Relaxed point defects in In2AlGaAs4 (I-4)

Each is one defect in a periodic cell, named by the atoms that it adds and removes. Nearby atoms may have rearranged, and its site needn't be the most stable one. Unless it was free, the lattice is the bulk crystal's, which may come from another functional.

As in place of one In atom (Al16As65Ga16In31, charge +2), relaxed in r2SCAN:
128
Lattice="0 -11.7913 -11.7113 -11.7913 0 -11.7113 11.7913 0 -11.7113" pbc="T T T"
As -1.467 -10.461 -30.709
Al -5.882 -11.782 -29.277
In 2.943 -8.842 -29.275
Al 0 -11.788 -29.244
As -4.57 -10.308 -27.812
As 1.323 -10.305 -27.808
As -1.312 -7.374 -27.808
In -2.941 -11.784 -26.355
Ga -0.001 -8.845 -26.335
Ga 5.895 -8.849 -26.336
As -7.351 -10.165 -24.884
As -1.48 -10.162 -24.88
As 4.41 -10.16 -24.885
As -4.409 -7.52 -24.876
As 1.489 -7.528 -24.886
As -1.473 -4.29 -24.889
In -5.865 -11.788 -23.431
In 0.001 -11.79 -23.432
Al -2.94 -8.842 -23.413
Al 2.947 -8.846 -23.409
In 0.006 -5.918 -23.433
Al 8.839 -8.843 -23.344
Al 2.952 -2.942 -23.344
As -10.248 -10.378 -22.013
As -4.259 -10.32 -21.957
As 1.63 -10.326 -21.963
As 7.497 -10.325 -21.955
As -7.552 -7.397 -21.961
As -1.625 -7.36 -21.958
As 4.269 -7.361 -21.963
As 1.633 -4.453 -21.958
As -4.235 -4.393 -21.961
As -1.54 -1.406 -22.011
Ga 2.945 -11.788 -20.49
Ga 8.848 -11.722 -20.479
In -5.888 -8.843 -20.51
In 0.007 -8.845 -20.51
In 5.884 -8.828 -20.485
In 11.728 -8.82 -20.481
Ga -2.938 -5.889 -20.493
Ga 2.963 -5.904 -20.471
Ga 8.83 -5.882 -20.473
In 0.067 -2.967 -20.479
In 5.91 -2.957 -20.485
Ga 2.947 -0.064 -20.478
As -7.387 -10.459 -19.05
As -4.402 -1.329 -19.052
As -1.464 -10.467 -19.036
As 4.432 -10.476 -19.032
As -10.325 -7.224 -19.031
As -4.429 -7.207 -19.036
As 1.465 -7.217 -19.03
As 7.36 -7.211 -19.022
As -7.361 -4.584 -19.038
As -1.464 -4.564 -19.031
As 4.433 -4.574 -19.022
As 1.469 -1.324 -18.997
Al 0.002 -11.79 -17.582
In -2.946 -8.844 -17.592
In 2.966 -8.829 -17.593
In 8.833 -8.823 -17.556
Al -5.895 -5.895 -17.56
Al 5.897 -5.892 -17.551
In 2.961 -2.962 -17.555
In -2.942 -2.945 -17.566
Al 5.885 -0.005 -17.562
Al 0.01 -5.904 -17.549
Al 11.783 -5.883 -17.549
As -4.568 -10.302 -16.103
As 1.329 -10.309 -16.133
As -7.208 -7.379 -16.102
As -1.329 -7.4 -16.084
As 4.578 -7.376 -16.104
As -10.458 -4.388 -16.085
As -4.58 -4.411 -16.105
As 1.316 -4.413 -16.097
As 7.218 -4.411 -16.103
As -7.219 -1.486 -16.106
As -1.321 -1.483 -16.098
As 4.575 -1.48 -16.097
In 2.971 -11.732 -14.67
In 2.963 -5.881 -14.66
In 8.833 -5.905 -14.658
In 8.826 -0.054 -14.667
Ga 0.065 -8.85 -14.639
Ga 5.91 -8.829 -14.638
In -8.845 -5.904 -14.647
In -2.944 -5.885 -14.649
Ga 5.888 -2.96 -14.634
Ga -5.892 -2.94 -14.629
Ga 0.003 -2.943 -14.625
Ga 11.729 -2.94 -14.639
In 2.944 -0.004 -14.642
As -4.382 -7.547 -13.18
As 1.477 -7.498 -13.181
As -1.488 -4.26 -13.176
As 4.413 -4.268 -13.163
As -7.408 -4.238 -13.18
As -4.409 -1.628 -13.177
As 1.481 -1.627 -13.17
As 7.356 -1.621 -13.171
As -1.424 -10.242 -13.111
As -10.363 -1.545 -13.116
Al 2.94 -8.844 -11.771
Al 8.855 -2.943 -11.767
As 0.005 -11.789 -11.716
In -5.895 -5.892 -11.708
In -0.004 -5.87 -11.725
In 5.898 -5.895 -11.719
Al -2.946 -2.94 -11.7
Al 2.942 -2.946 -11.702
In 5.867 -0.001 -11.719
As -4.267 -4.424 -10.252
As -1.626 -1.463 -10.252
As -1.63 -7.333 -10.248
As 1.628 -4.431 -10.248
As -7.494 -1.462 -10.244
As 4.262 -1.47 -10.244
Ga 2.941 -5.902 -8.783
In -0.003 -2.944 -8.801
In 5.891 -2.948 -8.798
Ga -2.941 -0.001 -8.779
As -1.464 -4.569 -7.32
As -4.43 -1.31 -7.319
As 1.467 -1.322 -7.325
In -2.963 -2.957 -5.881
In 2.95 -2.946 -5.883
As -1.325 -1.478 -4.42

Ga in place of one As atom (Al16As63Ga17In32, charge -2), relaxed in r2SCAN:
128
Lattice="0 -11.7913 -11.7113 -11.7913 0 -11.7113 11.7913 0 -11.7113" pbc="T T T"
In 0.001 -11.787 -35.126
Ga 2.954 -11.783 -32.169
In 0.019 -8.836 -32.16
As -1.487 -10.499 -30.766
Al -5.887 -11.786 -29.262
In -2.896 -8.841 -29.275
Al 0.004 -5.918 -29.271
In 2.859 -8.916 -29.161
Ga 1.214 -10.329 -27.856
As -4.558 -10.307 -27.816
As -1.3 -7.376 -27.783
In 2.845 -11.695 -26.462
Ga 0.075 -8.906 -26.361
In -2.908 -11.777 -26.35
Ga -5.881 -8.844 -26.34
Ga 5.879 -8.835 -26.324
In 2.96 -5.933 -26.349
Ga 0.005 -2.958 -26.335
As -7.375 -10.158 -24.877
As 4.406 -10.172 -24.887
As -1.497 -10.129 -24.855
As -4.408 -7.514 -24.88
As 1.474 -7.51 -24.852
As -1.488 -4.273 -24.879
In 5.875 -11.776 -23.45
Al -2.964 -8.856 -23.395
Al -8.845 -8.839 -23.401
Al 2.964 -8.834 -23.42
Al 8.848 -8.837 -23.399
In 0.01 -5.895 -23.426
Al -2.95 -2.948 -23.417
Al 2.954 -2.946 -23.402
As 1.63 -10.325 -21.969
As 7.509 -10.327 -21.977
As -7.525 -7.355 -21.95
As -1.634 -7.36 -21.957
As -4.27 -4.43 -21.956
As 1.633 -4.431 -21.959
As -1.638 -1.469 -21.96
As -10.164 -10.319 -21.948
As -4.281 -10.321 -21.941
As 4.277 -7.359 -21.943
Ga 2.946 -11.788 -20.49
Ga 8.825 -11.775 -20.502
In -5.917 -8.86 -20.48
In 0.002 -8.847 -20.511
In 5.91 -8.839 -20.499
Ga -2.951 -5.902 -20.477
Ga 2.956 -5.888 -20.48
Ga 8.849 -5.896 -20.478
In 0.008 -2.955 -20.512
As -1.467 -10.468 -19.023
As 4.433 -10.468 -19.025
As -7.374 -10.445 -19.008
As -10.283 -7.208 -19.013
As -4.439 -7.213 -19.02
As 1.464 -7.214 -19.026
As 7.376 -7.224 -19.013
As -7.36 -4.577 -19.022
As -1.473 -4.575 -19.029
As 4.427 -4.566 -19.014
As -4.433 -1.321 -19.03
As 1.448 -1.34 -19.05
In -2.96 -8.845 -17.567
In 2.952 -8.838 -17.573
Al -0.001 -5.887 -17.554
Al 5.904 -5.892 -17.56
In -8.845 -2.956 -17.564
In -2.967 -2.963 -17.56
In 2.955 -2.908 -17.564
Al -0.012 -0.009 -17.56
Al 5.868 -0.003 -17.558
Al -5.9 -5.897 -17.535
As -4.586 -10.31 -16.098
As 1.321 -10.307 -16.1
As -7.196 -7.378 -16.115
As -1.323 -7.374 -16.101
As 4.58 -7.374 -16.1
As -10.465 -4.427 -16.094
As -4.588 -4.414 -16.091
As 1.318 -4.403 -16.106
As 7.215 -4.413 -16.101
As -7.213 -1.477 -16.097
As -1.347 -1.52 -16.116
As 4.574 -1.467 -16.07
In 2.947 -5.881 -14.651
In 8.853 -5.899 -14.68
Ga 5.89 -2.942 -14.651
In 2.95 -11.788 -14.638
Ga -0.002 -8.839 -14.622
In -2.952 -5.89 -14.634
Ga -5.893 -2.943 -14.612
Ga 0.001 -2.931 -14.615
In 8.832 -0.001 -14.645
As -1.485 -10.165 -13.165
As -4.405 -7.522 -13.161
As 1.484 -7.516 -13.17
As -7.381 -4.266 -13.165
As -1.483 -4.269 -13.16
As 4.413 -4.259 -13.17
As -10.308 -1.625 -13.162
As -4.406 -1.616 -13.169
As 1.503 -1.631 -13.176
As 7.37 -1.632 -13.17
In 0.001 -0.001 -11.759
In -5.894 -5.893 -11.714
In -0.004 -5.893 -11.707
In 5.889 -5.897 -11.723
Al -2.948 -2.942 -11.693
Al 2.926 -2.943 -11.705
In -5.891 0 -11.71
As 4.266 -1.468 -10.252
As -1.614 -7.371 -10.229
As -4.267 -4.427 -10.24
As 1.63 -4.425 -10.25
As -7.524 -1.458 -10.24
As -1.621 -1.459 -10.248
Ga 2.928 -5.89 -8.768
In -5.896 -2.944 -8.784
In -0.002 -2.948 -8.795
In 5.888 -2.947 -8.786
Ga -2.951 -0.005 -8.773
As -1.459 -4.571 -7.31
As -4.429 -1.318 -7.305
As 1.468 -1.321 -7.309
In -2.95 -2.952 -5.864
Al -0.003 -0.001 -5.842
As -1.319 -1.484 -4.385
